Relaxed surfaces of Ba4P2Pt (I-42d)

Miller indices refer to the conventional cell with roughly a = 9.7 Å, c = 9.6 Å. A slab's termination, or an adsorbate's site, needn't be the most stable one. Unless it was free, the lattice is the bulk crystal's, which may come from another functional.

A (001) slab (24 Ba, 12 P and 6 Pt atoms), relaxed in r2SCAN+rVV10 with the first 20 atoms held:
42
Lattice="9.6727 0 0 0 9.6727 0 0 0 30.2616" pbc="T T F"
Ba 0.682 1.755 12.089
Ba 8.99 7.918 12.089
P 7.255 1.201 12.721
P 2.418 8.472 12.721
Ba 4.154 1.755 13.352
Ba 5.519 7.918 13.352
Pt 4.836 4.836 13.926
Ba 7.918 4.154 14.499
Ba 1.755 5.519 14.499
P 1.201 2.418 15.131
P 8.472 7.255 15.131
Ba 7.918 0.682 15.762
Ba 1.755 8.99 15.762
Pt 4.836 0 16.336
Ba 4.154 3.082 16.91
Ba 5.519 6.591 16.91
P 7.255 3.636 17.541
P 2.418 6.037 17.541
Ba 0.682 3.082 18.173
Ba 8.99 6.591 18.173
Ba 1.443 2.096 8.041
Ba 8.461 6.52 8.513
P 8.873 3.545 9.227
Pt 0.252 9.168 9.182
Ba 6.974 0.827 9.648
Ba 3.299 8.977 9.86
P 3.755 2.387 10.164
P 5.963 7.309 10.199
Ba 2.795 5.384 10.937
Ba 6.387 4.214 11.073
Pt 9.574 4.759 11.2
Pt 9.574 0.077 19.061
Ba 6.387 0.623 19.188
Ba 2.795 9.125 19.325
P 3.755 2.449 20.097
P 5.963 7.2 20.063
Ba 3.299 5.532 20.402
Ba 6.974 4.009 20.614
P 8.873 1.291 21.034
Pt 0.252 5.341 21.079
Ba 8.461 7.989 21.749
Ba 1.443 2.74 22.22

A (001) slab (24 Ba, 12 P and 6 Pt atoms), relaxed in r2SCAN+rVV10 with the first 17 atoms held:
42
Lattice="9.6727 0 0 0 9.6727 0 0 0 29.6881" pbc="T T F"
Pt 4.836 0 12.147
Ba 4.154 3.082 12.721
Ba 5.519 6.591 12.721
P 7.255 3.636 13.352
P 2.418 6.037 13.352
Ba 0.682 3.082 13.984
Ba 8.99 6.591 13.984
Pt 0 0 14.557
Ba 6.591 0.682 15.131
Ba 3.082 8.99 15.131
P 3.636 2.418 15.762
P 6.037 7.255 15.762
Ba 6.591 4.154 16.394
Ba 3.082 5.519 16.394
Pt 0 4.836 16.968
Ba 0.682 1.755 17.541
Ba 8.99 7.918 17.541
Ba 0.555 1.727 7.979
Ba 9.118 7.946 7.979
P 7.332 0.813 8.523
P 2.341 8.859 8.523
Ba 4.332 1.788 9.205
Ba 5.341 7.884 9.205
Pt 4.836 4.836 9.936
Ba 7.803 4.069 10.374
Ba 1.87 5.604 10.374
P 1.171 2.55 10.796
P 8.502 7.123 10.796
Ba 7.91 0.553 11.636
Ba 1.762 9.12 11.636
P 7.257 1.2 18.096
P 2.416 8.472 18.096
Ba 4.196 1.816 18.948
Ba 5.476 7.857 18.948
Pt 4.836 4.836 19.037
Ba 7.829 4.254 20.062
Ba 1.844 5.419 20.062
P 0.798 2.471 20.52
P 8.875 7.201 20.52
Ba 7.813 0.386 21.123
Ba 1.86 9.286 21.123
Pt 4.836 0 21.334

A (100) slab (24 Ba, 12 P and 6 Pt atoms), relaxed in r2SCAN+rVV10 with the first 17 atoms held:
42
Lattice="9.6727 0 0 0 9.6411 0 0 0 30.309" pbc="T T F"
Ba 3.082 1.837 12.736
Ba 1.755 5.394 12.736
P 2.418 8.436 13.255
Ba 5.519 7.804 13.809
Ba 8.99 9.068 13.809
P 6.037 1.205 14.472
P 8.472 6.026 14.472
Ba 8.99 2.984 15.136
Ba 5.519 4.247 15.136
P 2.418 3.615 15.69
Ba 3.082 0.574 16.208
Ba 1.755 6.657 16.208
Pt 0 0 16.89
Pt 4.836 7.231 16.89
Ba 6.591 0.574 17.573
Ba 7.918 6.657 17.573
P 7.255 3.615 18.091
Ba 8.462 6.679 8.112
P 7.322 3.969 8.674
Ba 4.262 4.036 8.923
Ba 0.588 3.039 9.083
P 1.539 5.995 9.497
P 3.372 1.197 9.685
Ba 4.252 7.835 10.188
Ba 0.866 8.991 10.509
P 7.401 8.27 10.76
Ba 6.571 1.636 11
Ba 7.76 5.245 11.532
Pt 9.616 2.353 12.057
Pt 4.756 4.806 12.056
Ba 0.623 2.96 18.539
Ba 4.211 4.274 18.538
P 3.471 1.254 19.531
P 1.368 5.981 19.533
Ba 4.26 7.729 20.117
Ba 0.581 9.147 20.115
P 7.256 8.441 20.201
Ba 6.387 1.836 21.017
Ba 8.124 5.404 21.021
Pt 9.411 2.454 21.475
Pt 5.102 4.785 21.47
Ba 2.418 3.619 21.801

A (211) slab (24 Ba, 12 P and 6 Pt atoms), relaxed in r2SCAN+rVV10 with the first 16 atoms held:
42
Lattice="8.3677 0 0 -0.0365 13.6569 0 0 0 27.5929" pbc="T T F"
Ba 1.717 5.078 11.8
Ba 5.862 6.922 11.847
Ba 3.215 12.802 12.396
Ba 7.399 12.789 12.373
Pt 1.407 1.728 12.862
P 5.563 10.269 12.865
Ba 7.268 3.499 13.797
P 4.193 5.138 13.845
Pt 0 6.851 13.848
Ba 3.127 8.482 13.78
P 5.6 0.877 14.349
P 1.379 11.12 14.335
Ba 3.124 2.62 15.42
Ba 7.311 9.436 15.428
Ba 4.494 11.913 15.746
Ba 0.308 0.101 15.793
Ba 3.465 0.504 8.121
Ba 0.558 6.012 8.55
Ba 4.727 5.679 8.568
P 2.571 3.408 8.911
Pt 6.725 8.099 8.979
Ba 0.085 1.624 9.782
Ba 4.509 10.246 9.778
P 1.584 12.327 9.799
Pt 5.535 13.586 10.068
P 2.791 7.587 10.316
P 6.979 4.332 10.465
Ba 0.363 9.59 10.89
Ba 4.496 2.576 11.426
Ba 5.964 6.043 16.229
Ba 1.925 6.085 16.733
Pt 4.078 8.747 16.789
P 0.017 3.414 17.138
Pt 2.886 0.017 17.67
Ba 5.862 1.367 17.68
Ba 1.469 10.515 17.816
P 7.021 11.944 17.784
P 4.285 4.18 18.293
P 8.049 7.761 18.29
Ba 5.771 9.552 19.148
Ba 2.044 2.337 19.212
Ba 7.045 5.057 19.445

A (112) slab (24 Ba, 12 P and 6 Pt atoms), relaxed in r2SCAN+rVV10 with the first 18 atoms held:
42
Lattice="8.3677 0 0 0 13.6793 0 0 0 27.2389" pbc="T T F"
Ba 5.825 5.143 11.458
Ba 1.641 11.956 11.458
Ba 3.091 7.598 11.84
Ba 7.275 9.501 11.84
Ba 0.402 1.723 12.332
Ba 4.586 1.697 12.332
P 2.75 4.281 12.853
P 6.934 12.818 12.853
Ba 0.274 6.081 13.825
P 5.526 7.701 13.845
P 1.343 9.398 13.845
Ba 4.458 11.018 13.825
Pt 2.741 0 14.334
Pt 6.924 3.42 14.334
Ba 4.418 5.117 15.399
Ba 0.235 11.982 15.399
Ba 5.868 0.758 15.78
Ba 1.684 2.662 15.78
Ba 0.576 0.306 8.04
Ba 4.76 3.114 8.04
Ba 6.149 8.376 8.524
Ba 1.965 8.723 8.524
P 3.99 6.08 8.848
P 8.174 11.02 8.848
P 2.915 1.113 9.712
P 7.098 2.307 9.712
Ba 1.519 4.283 9.888
Ba 5.703 12.816 9.888
Pt 8.327 7.009 10.301
Pt 4.143 10.09 10.301
Ba 7.323 8.455 16.595
Ba 3.139 8.645 16.595
P 1.169 5.823 16.8
P 5.352 11.276 16.8
P 8.35 0.86 17.677
P 4.166 2.56 17.677
Ba 7.063 3.894 17.966
Ba 2.879 13.205 17.966
Pt 5.267 6.586 18.068
Pt 1.083 10.513 18.068
Ba 3.018 5.012 19.095
Ba 7.201 12.087 19.095

A (321) slab (32 Ba, 16 P and 8 Pt atoms), relaxed in r2SCAN+rVV10 with the first 27 atoms held:
56
Lattice="8.3677 0 0 -2.85 20.8547 0 0 0 27.5457" pbc="T T F"
P 2.787 5.97 11.797
Ba 4.455 8.649 11.752
Ba 4.534 0.76 11.892
P 1.38 10.249 12.109
P 2.749 15.474 12.118
Ba 0.402 18.049 12.136
Ba 4.586 18.041 12.112
Pt 5.554 11.931 12.437
Ba 1.717 3.133 12.674
Ba 0.314 13.546 12.679
Ba 5.862 4.935 13.069
Pt -1.443 20.497 13.083
Ba 0.311 7.479 13.179
P -1.434 16.03 13.722
Ba 7.268 1.205 14.337
P 2.75 19.38 14.382
Ba 4.498 14.17 14.477
P 4.193 2.805 14.694
P 5.563 8.029 14.703
Ba -0.968 10.596 14.696
Ba 3.215 10.605 14.721
Pt 0 4.486 15.021
Ba 3.127 6.101 15.263
Ba 1.681 16.543 15.258
Pt 1.37 13.053 15.667
Ba 5.825 18.346 15.654
Ba 3.124 0.035 15.764
Ba 0.577 20.271 8.257
Ba 1.435 16.194 9.145
P 0.129 13.412 9.478
P -1.27 18.001 9.506
P 2.581 2.134 9.558
Ba 4.7 4.464 9.646
Ba 0.567 4.854 9.722
Pt 2.693 19.279 9.978
Ba 0.106 0.195 10.118
Ba -0.857 10.56 10.139
Pt 6.765 7.001 10.515
Ba 2.945 12.472 10.586
Ba 6.046 15.124 10.561
P 6.978 2.789 11.13
P 1.382 8.58 16.176
Ba 7.356 6.688 16.857
P 5.333 11.937 16.855
Ba -1.291 14.688 17.026
P 4.223 16.16 17.206
P 0.01 0.607 17.262
Ba 2.109 3.105 17.449
Ba 6.002 2.911 17.49
Pt 0.004 17.916 17.455
Ba 4.146 8.813 17.667
Ba 2.976 19.304 17.842
Pt 4.57 5.719 17.97
Ba 3.06 13.477 18.111
P 3.993 0.941 18.662
Ba -1.128 20.02 19.361
